Relaxed structures: F-43m GaSb(110) on Fd-3m Bi2Sn2O7(110)

3 cells of GaSb(110) on 1 of Bi2Sn2O7(110), with [1-1-2] along [1-10]; the film is strained by +0.3% and +0.3% in the plane and +0.0% along its normal. The learned potential PET-MAD placed the film on the substrate, for up to three pairs of terminations. DFT then relaxed up to 6 Å on each side of the interface, with the rest of the substrate held and the rest of the film rigid, and the same atoms of each slab alone.

The interface (20 Bi, 33 Ga, 70 O, 33 Sb and 20 Sn atoms), relaxed in r2SCAN+rVV10:
176
Lattice="7.5026 0 0 0 10.6103 0 0 0 57.6" pbc="T T F"
O 1.162 7.92 7.169
O 5.667 8.4 7.239
Bi 3.982 9.717 7.555
Sn 7.355 9.354 7.722
O 1.327 0.117 7.919
O 5.915 0.245 7.983
Bi 1.624 6.994 8.993
O 3.705 0.93 9.114
O 3.426 8.52 9.228
O 4.085 4.672 9.445
Sn 1.729 1.243 9.523
O 7.471 2.264 9.543
Sn 5.66 1.369 9.634
O 7.377 5.555 9.589
O 0.13 8.498 9.555
Bi 5.396 6.329 9.669
O 2.171 2.694 10.92
O 5.955 10.568 11.029
O 1.603 10.588 11.092
O 5.252 2.572 11.167
Sn 3.759 3.959 11.328
Bi 0.252 4.082 11.258
Sn 7.491 9.263 11.439
Bi 3.635 9.12 11.46
O 5.225 5.378 11.708
O 5.96 7.955 11.748
O 2.199 5.226 11.773
O 1.601 8.015 11.781
O 3.751 0 13.267
Bi 1.876 1.326 13.267
Bi 5.627 1.326 13.267
O 0 2.653 13.267
O 3.751 3.116 13.267
O 0 5.769 13.267
Sn 1.876 6.631 13.267
Sn 5.627 6.631 13.267
O 3.751 7.494 13.267
O 0 10.147 13.267
O 2.203 5.305 14.815
O 5.299 5.305 14.815
O 1.548 7.958 14.815
O 5.955 7.958 14.815
Bi 0 3.979 15.143
Sn 3.751 3.979 15.143
Sn 0 9.284 15.143
Bi 3.751 9.284 15.143
O 1.548 0 15.47
O 5.955 0 15.47
O 2.203 2.653 15.47
O 5.299 2.653 15.47
O 3.751 0.463 17.019
Sn 1.876 1.326 17.019
Sn 5.627 1.326 17.019
O 0 2.189 17.019
O 3.751 4.842 17.019
O 0 5.305 17.019
Bi 1.876 6.631 17.019
Bi 5.627 6.631 17.019
O 3.751 7.958 17.019
O 0 8.421 17.019
O 1.548 0 18.567
O 5.955 0 18.567
O 2.203 2.653 18.567
O 5.299 2.653 18.567
Bi 0 3.979 18.894
Sn 3.751 3.979 18.894
Sn 0 9.284 18.894
Bi 3.751 9.284 18.894
O 2.203 5.305 19.222
O 5.299 5.305 19.222
O 1.548 7.958 19.222
O 5.955 7.958 19.222
Bi 1.658 1.132 20.717
Bi 5.425 1.62 20.829
O 7.391 2.668 20.816
O 3.851 3.248 20.845
O 0.01 5.766 20.763
Sn 1.862 6.622 20.767
Sn 5.66 6.598 20.753
O 3.759 7.451 20.78
O 0.142 10.09 20.773
O 3.624 10.562 20.789
O 5.985 8.031 22.199
O 2.181 5.268 22.287
O 1.566 7.96 22.32
O 5.28 5.393 22.352
Bi 3.927 9.089 22.463
Sn 0.035 9.275 22.678
Bi 0.197 4.129 22.818
Sn 3.78 4.078 22.815
O 1.48 0.134 22.901
O 5.91 10.538 22.945
O 5.174 2.569 22.991
O 2.135 2.907 23.297
Sn 5.654 1.246 24.439
Sn 1.69 1.35 24.474
O 7.388 2.228 24.631
O 7.421 5.499 24.554
Bi 5.475 6.461 24.61
O 0.142 8.44 24.585
O 4.021 4.897 24.674
Bi 1.737 6.912 24.67
O 3.509 8.517 24.677
O 3.666 1.053 24.964
O 5.788 10.44 25.849
O 1.469 10.549 25.858
Bi 3.547 9.853 26.271
Sn 7.384 9.161 26.591
O 5.667 7.431 26.806
O 1.741 7.649 26.768
Sb 2.55 4.215 28.115
Ga 2.321 6.836 28.325
Sb 0.038 0.967 28.55
Sb 4.883 7.76 28.603
Ga 0.327 3.447 29.22
Ga 5.328 10.366 29.164
Ga 3.544 3.578 30.523
Sb 1.23 7.894 30.567
Sb 3.591 0.908 30.748
Ga 1.133 10.545 30.702
Sb 6.057 4.453 30.802
Ga 6.253 7.051 30.767
Sb 2.4 4.387 32.8
Ga 2.381 7.045 32.804
Sb 4.888 7.963 32.838
Sb 7.408 0.835 32.854
Ga 7.403 3.485 32.871
Ga 4.9 10.608 32.869
Sb 3.632 0.849 34.997
Ga 3.632 3.502 34.997
Sb 6.133 4.386 34.997
Ga 6.133 7.038 34.997
Sb 1.131 7.922 34.997
Ga 1.131 10.575 34.997
Sb 7.383 0.849 37.157
Ga 7.383 3.502 37.157
Sb 2.381 4.386 37.157
Ga 2.381 7.038 37.157
Sb 4.882 7.922 37.157
Ga 4.882 10.575 37.157
Sb 3.632 0.849 39.317
Ga 3.632 3.502 39.317
Sb 6.133 4.386 39.317
Ga 6.133 7.038 39.317
Sb 1.131 7.922 39.317
Ga 1.131 10.575 39.317
Sb 7.383 0.849 41.476
Ga 7.383 3.502 41.476
Sb 2.381 4.386 41.476
Ga 2.381 7.038 41.476
Sb 4.882 7.922 41.476
Ga 4.882 10.575 41.476
Sb 3.632 0.849 43.636
Ga 3.632 3.502 43.636
Sb 6.133 4.386 43.636
Ga 6.133 7.038 43.636
Sb 1.131 7.922 43.636
Ga 1.131 10.575 43.636
Sb 7.403 0.837 45.815
Ga 7.398 3.493 45.781
Sb 2.401 4.373 45.815
Ga 2.396 7.03 45.781
Sb 4.902 7.91 45.815
Ga 4.897 10.567 45.781
Sb 3.619 0.858 47.923
Sb 6.12 4.395 47.923
Sb 1.118 7.931 47.923
Ga 3.613 3.517 48.043
Ga 6.114 7.054 48.043
Ga 1.113 10.591 48.043
Ga 0.252 3.229 49.603
Ga 2.753 6.766 49.603
Ga 5.254 10.302 49.603
Sb 0.047 0.723 50.376
Sb 2.548 4.26 50.376
Sb 5.049 7.797 50.376

The strained slab of F-43m GaSb(110) alone (33 Ga and 33 Sb atoms), relaxed in r2SCAN+rVV10:
66
Lattice="7.5026 0 0 0 10.6103 0 0 0 35.84" pbc="T T F"
Sb 7.392 0.551 6.875
Sb 2.39 4.088 6.875
Sb 4.891 7.625 6.875
Ga 0.091 3.061 7.635
Ga 2.592 6.598 7.635
Ga 5.093 10.134 7.635
Ga 3.446 3.341 9.21
Ga 5.947 6.877 9.21
Ga 0.945 10.414 9.21
Sb 3.453 0.685 9.316
Sb 5.954 4.222 9.316
Sb 0.952 7.759 9.316
Sb 7.241 0.663 11.423
Sb 2.239 4.2 11.423
Sb 4.74 7.737 11.423
Ga 7.235 3.318 11.461
Ga 2.233 6.855 11.461
Ga 4.734 10.392 11.461
Sb 3.473 0.673 13.6
Ga 3.473 3.325 13.6
Sb 5.974 4.209 13.6
Ga 5.974 6.862 13.6
Sb 0.972 7.746 13.6
Ga 0.972 10.399 13.6
Sb 7.224 0.673 15.76
Ga 7.224 3.325 15.76
Sb 2.222 4.209 15.76
Ga 2.222 6.862 15.76
Sb 4.723 7.746 15.76
Ga 4.723 10.399 15.76
Sb 3.473 0.673 17.92
Ga 3.473 3.325 17.92
Sb 5.974 4.209 17.92
Ga 5.974 6.862 17.92
Sb 0.972 7.746 17.92
Ga 0.972 10.399 17.92
Sb 7.224 0.673 20.079
Ga 7.224 3.325 20.079
Sb 2.222 4.209 20.079
Ga 2.222 6.862 20.079
Sb 4.723 7.746 20.079
Ga 4.723 10.399 20.079
Sb 3.473 0.673 22.239
Ga 3.473 3.325 22.239
Sb 5.974 4.209 22.239
Ga 5.974 6.862 22.239
Sb 0.972 7.746 22.239
Ga 0.972 10.399 22.239
Sb 7.244 0.661 24.418
Ga 7.239 3.317 24.384
Sb 2.242 4.197 24.418
Ga 2.237 6.854 24.384
Sb 4.743 7.734 24.418
Ga 4.738 10.39 24.384
Sb 3.46 0.682 26.526
Sb 5.961 4.218 26.526
Sb 0.959 7.755 26.526
Ga 3.454 3.341 26.646
Ga 5.955 6.878 26.646
Ga 0.953 10.414 26.646
Ga 0.093 3.053 28.206
Ga 2.594 6.589 28.206
Ga 5.095 10.126 28.206
Sb 7.39 0.547 28.979
Sb 2.389 4.084 28.979
Sb 4.889 7.62 28.979
